Relaxed structures: P4/nmm CuMnAs(100) on P-3m1 SrZn2As2(0001)

2 cells of CuMnAs(100) on 3 of SrZn2As2(0001), with [01-1] along [1-100]; the film is strained by +0.5% and −3.6% in the plane and +1.7% along its normal. The learned potential PET-MAD placed the film on the substrate, for up to three pairs of terminations. DFT then relaxed up to 6 Å on each side of the interface, with the rest of the substrate held and the rest of the film rigid, and the same atoms of each slab alone.

The interface (38 As, 14 Cu, 14 Mn, 12 Sr and 24 Zn atoms), relaxed in r2SCAN+rVV10:
102
Lattice="0 7.2785 0 -6.3034 -3.6392 0 0 0 53.76" pbc="T T F"
Zn -4.203 -2.426 6.522
Zn -2.102 1.214 6.522
Zn -0.001 4.853 6.522
As -2.104 -1.214 6.87
As -4.205 2.425 6.87
As -0.003 2.425 6.87
Sr -4.202 0.004 8.976
Sr 0 0.004 8.976
Sr -2.101 3.643 8.976
As -4.202 -2.426 10.947
As -2.101 1.213 10.947
As 0 4.852 10.947
Zn -2.101 -1.213 11.667
Zn -4.202 2.426 11.667
Zn 0 2.426 11.667
Zn -4.202 -2.426 13.535
Zn -2.101 1.213 13.535
Zn 0 4.852 13.535
As -2.101 -1.213 14.255
As -4.202 2.426 14.255
As 0 2.426 14.255
Sr -4.202 0 16.224
Sr 0 0 16.224
Sr -2.101 3.639 16.224
As -4.202 -2.426 18.193
As -2.101 1.213 18.193
As 0 4.852 18.193
Zn -2.101 -1.213 18.914
Zn -4.202 2.426 18.914
Zn 0 2.426 18.914
Zn -4.202 -2.426 20.782
Zn -2.101 1.213 20.782
Zn 0 4.852 20.782
As -2.101 -1.213 21.502
As -4.202 2.426 21.502
As 0 2.426 21.502
Sr -4.202 0 23.471
Sr 0 0 23.471
Sr -2.101 3.639 23.471
As -4.202 -2.426 25.44
As -2.101 1.213 25.44
As 0 4.852 25.44
Zn -2.101 -1.213 26.16
Zn -4.202 2.426 26.16
Zn 0 2.426 26.16
Zn -4.202 -2.426 28.029
Zn -2.101 1.213 28.029
Zn 0 4.852 28.029
As -6.302 -1.212 28.758
As -2.096 -1.208 28.752
As -4.202 2.435 28.757
Sr -4.191 0.022 30.723
Sr -2.088 3.657 30.736
Sr -6.302 -3.634 30.763
As -4.185 -2.368 32.559
As -2.113 1.243 32.583
Zn -0.003 2.27 33.462
Zn -4.01 2.614 33.476
Zn -2.451 -0.97 33.627
As -6.245 1.31 33.566
Mn -4.053 0.759 35.616
Cu -0.44 3.581 35.631
Cu -3.556 -1.897 35.703
Mn -0.938 6.255 35.742
As -6.018 -2.435 35.753
As -2.867 3.012 35.765
Mn -1.518 1.695 37.523
Mn -4.659 3.507 37.547
Cu -5.177 -1.017 37.572
As -2.744 -0.471 37.604
As -5.894 1.34 37.59
Cu -2.008 4.446 37.629
As -5.998 -2.448 39.508
Cu -3.587 -1.901 39.477
Mn -4.075 0.857 39.486
As -2.844 3.005 39.509
Cu -0.422 3.558 39.479
Mn -0.93 6.328 39.499
Cu -5.155 -0.994 41.385
As -2.747 -0.463 41.385
As -5.898 1.357 41.385
Mn -1.498 1.7 41.385
Mn -4.649 3.52 41.385
Cu -2.003 4.465 41.385
As -5.987 -2.436 43.306
Cu -3.579 -1.904 43.306
Mn -4.084 0.86 43.306
As -2.835 3.023 43.306
Cu -0.427 3.555 43.306
Mn -0.932 6.319 43.306
Cu -5.155 -0.994 45.226
As -2.747 -0.463 45.226
As -5.898 1.357 45.226
Mn -1.498 1.7 45.226
Mn -4.649 3.52 45.226
Cu -2.003 4.465 45.226
As -5.987 -2.436 47.147
Cu -3.579 -1.904 47.147
Mn -4.084 0.86 47.147
As -2.835 3.023 47.147
Cu -0.427 3.555 47.147
Mn -0.932 6.319 47.147

The strained slab of P4/nmm CuMnAs(100) alone (14 As, 14 Cu and 14 Mn atoms), relaxed in r2SCAN+rVV10:
42
Lattice="0 7.2785 0 -6.3034 -3.6392 0 0 0 25.6" pbc="T T F"
As -5.929 -2.334 6.983
As -2.778 3.125 6.983
Cu -3.563 -1.876 7.226
Mn -4.067 0.891 7.239
Cu -0.412 3.583 7.226
Mn -0.915 6.35 7.239
Mn -1.492 1.711 8.871
Mn -4.644 3.531 8.871
As -2.741 -0.451 9.021
As -5.892 1.369 9.021
Cu -5.188 -1.051 9.052
Cu -2.037 4.408 9.052
As -5.996 -2.45 10.906
Cu -3.575 -1.896 10.909
Mn -4.08 0.869 10.905
As -2.844 3.009 10.906
Cu -0.423 3.563 10.909
Mn -0.928 6.328 10.905
Cu -5.152 -0.989 12.8
As -2.744 -0.457 12.8
As -5.896 1.362 12.8
Mn -1.496 1.706 12.8
Mn -4.647 3.525 12.8
Cu -2.001 4.47 12.8
As -5.984 -2.43 14.72
Cu -3.576 -1.898 14.72
Mn -4.082 0.866 14.72
As -2.833 3.029 14.72
Cu -0.425 3.56 14.72
Mn -0.93 6.325 14.72
Cu -5.152 -0.989 16.641
As -2.744 -0.457 16.641
As -5.896 1.362 16.641
Mn -1.496 1.706 16.641
Mn -4.647 3.525 16.641
Cu -2.001 4.47 16.641
As -5.984 -2.43 18.561
Cu -3.576 -1.898 18.561
Mn -4.082 0.866 18.561
As -2.833 3.029 18.561
Cu -0.425 3.56 18.561
Mn -0.93 6.325 18.561
